Relaxed crystal structures

LaGe3 (R-3m), relaxed in PBEsol:
{"group": "R-3m", "cell": {"a": 6.334, "c": 21.806}, "sites": [["La", "3a", 0, 0, 0], ["La", "6c", 0, 0, 0.2166], ["Ge", "9e", 0.5, 0, 0], ["Ge", "18h", 0.4726, 0.5274, 0.2242]]}

La3Rh4Ge16 (I4/mmm), relaxed in r2SCAN:
{"group": "I4/mmm", "cell": {"a": 6.358, "c": 22.67}, "sites": [["La", "2a", 0, 0, 0], ["La", "4d", 0, 0.5, 0.25], ["Rh", "8g", 0, 0.5, 0.0918], ["Ge", "8j", 0.214, 0.5, 0], ["Ge", "16m", 0.2456, 0.2456, 0.134], ["Ge", "4e", 0, 0, 0.1993], ["Ge", "4e", 0, 0, 0.3045]]}

LaRh2Ge7 (Cmmm), relaxed in r2SCAN:
{"group": "Cmmm", "cell": {"a": 6.395, "b": 38.911, "c": 6.386}, "sites": [["La", "2b", 0.5, 0, 0], ["La", "2d", 0, 0, 0.5], ["La", "4i", 0, 0.1429, 0], ["Rh", "4j", 0, 0.0918, 0.5], ["Rh", "4i", 0, 0.408, 0], ["Rh", "4j", 0, 0.196, 0.5], ["Rh", "4i", 0, 0.3034, 0], ["Ge", "4i", 0, 0.0304, 0], ["Ge", "4j", 0, 0.4691, 0.5], ["Ge", "16r", 0.2458, 0.0671, 0.2457], ["Ge", "8q", 0.2192, 0.144, 0.5], ["Ge", "8n", 0, 0.3557, 0.2182], ["Ge", "16r", 0.2257, 0.2181, 0.2281]]}

La3Pt4Ge16 (I4/mmm), relaxed in r2SCAN:
{"group": "I4/mmm", "cell": {"a": 6.383, "c": 22.964}, "sites": [["La", "2a", 0, 0, 0], ["La", "4d", 0, 0.5, 0.25], ["Pt", "8g", 0, 0.5, 0.0911], ["Ge", "8j", 0.2155, 0.5, 0], ["Ge", "16m", 0.2471, 0.2471, 0.1384], ["Ge", "4e", 0, 0, 0.1986], ["Ge", "4e", 0, 0, 0.3035]]}

La3Ir4Ge16 (I4/mmm), relaxed in r2SCAN:
{"group": "I4/mmm", "cell": {"a": 6.367, "c": 22.734}, "sites": [["La", "2a", 0, 0, 0], ["La", "4d", 0, 0.5, 0.25], ["Ir", "8g", 0, 0.5, 0.0916], ["Ge", "8j", 0.2156, 0.5, 0], ["Ge", "16m", 0.2471, 0.2471, 0.1344], ["Ge", "4e", 0, 0, 0.198], ["Ge", "4e", 0, 0, 0.3028]]}

La3Ir4Ge13 (Pm-3n), relaxed in r2SCAN:
{"group": "Pm-3n", "cell": {"a": 9.16}, "sites": [["La", "6d", 0.25, 0.5, 0], ["Ir", "8e", 0.25, 0.25, 0.25], ["Ge", "2a", 0, 0, 0], ["Ge", "24k", 0, 0.2979, 0.1446]]}

LaIr2Ge7 (Cmmm), relaxed in r2SCAN:
{"group": "Cmmm", "cell": {"a": 6.39, "b": 39.213, "c": 6.391}, "sites": [["La", "2b", 0.5, 0, 0], ["La", "2d", 0, 0, 0.5], ["La", "4i", 0, 0.1417, 0], ["Ir", "4j", 0, 0.0915, 0.5], ["Ir", "4i", 0, 0.4083, 0], ["Ir", "4j", 0, 0.1961, 0.5], ["Ir", "4i", 0, 0.3038, 0], ["Ge", "4i", 0, 0.0302, 0], ["Ge", "4j", 0, 0.4696, 0.5], ["Ge", "16r", 0.2468, 0.0666, 0.2466], ["Ge", "8q", 0.2189, 0.1437, 0.5], ["Ge", "8n", 0, 0.3562, 0.2188], ["Ge", "16r", 0.2338, 0.2185, 0.2349]]}

LaOs2Ge7 (Cmmm), relaxed in r2SCAN:
{"group": "Cmmm", "cell": {"a": 6.41, "b": 39.407, "c": 6.41}, "sites": [["La", "2b", 0.5, 0, 0], ["La", "2d", 0, 0, 0.5], ["La", "4i", 0, 0.1416, 0], ["Os", "4j", 0, 0.091, 0.5], ["Os", "4i", 0, 0.4091, 0], ["Os", "4j", 0, 0.1963, 0.5], ["Os", "4i", 0, 0.3037, 0], ["Ge", "4i", 0, 0.0301, 0], ["Ge", "4j", 0, 0.47, 0.5], ["Ge", "16r", 0.2447, 0.0686, 0.245], ["Ge", "8q", 0.216, 0.1435, 0.5], ["Ge", "8n", 0, 0.3564, 0.2157], ["Ge", "16r", 0.2451, 0.2177, 0.2455]]}

La3Os4Ge16 (I4/mmm), relaxed in r2SCAN:
{"group": "I4/mmm", "cell": {"a": 6.455, "c": 22.339}, "sites": [["La", "2a", 0, 0, 0], ["La", "4d", 0, 0.5, 0.25], ["Os", "8g", 0, 0.5, 0.0918], ["Ge", "8j", 0.2183, 0.5, 0], ["Ge", "16m", 0.2428, 0.2428, 0.13], ["Ge", "4e", 0, 0, 0.1996], ["Ge", "4e", 0, 0, 0.3057]]}

LaRh2Ge7 (Cmcm), relaxed in r2SCAN:
{"group": "Cmcm", "cell": {"a": 6.379, "b": 38.838, "c": 6.411}, "sites": [["La", "4c", 0, 0.1073, 0.25], ["La", "4c", 0, 0.7499, 0.25], ["Rh", "4c", 0, 0.6584, 0.25], ["Rh", "4c", 0, 0.8418, 0.25], ["Rh", "4c", 0, 0.5542, 0.25], ["Rh", "4c", 0, 0.9466, 0.25], ["Ge", "4c", 0, 0.2215, 0.25], ["Ge", "4c", 0, 0.2829, 0.25], ["Ge", "16h", 0.243, 0.183, 0.4935], ["Ge", "8f", 0, 0.6062, 0.4697], ["Ge", "8g", 0.2185, 0.8943, 0.25], ["Ge", "16h", 0.2274, 0.0319, 0.4745]]}

LaRh2Ge7 (P4mm), relaxed in r2SCAN:
{"group": "P4mm", "cell": {"a": 6.341, "c": 10.121}, "sites": [["La", "2c", 0.5, 0, 0], ["Rh", "1a", 0, 0, 0.1808], ["Rh", "1b", 0.5, 0.5, 0.146], ["Rh", "2c", 0.5, 0, 0.6711], ["Ge", "1a", 0, 0, 0.9372], ["Ge", "1b", 0.5, 0.5, 0.912], ["Ge", "4d", 0.2577, 0.2577, 0.2594], ["Ge", "4d", 0.2384, 0.2384, 0.7663], ["Ge", "4f", 0.2049, 0.5, 0.4695]]}
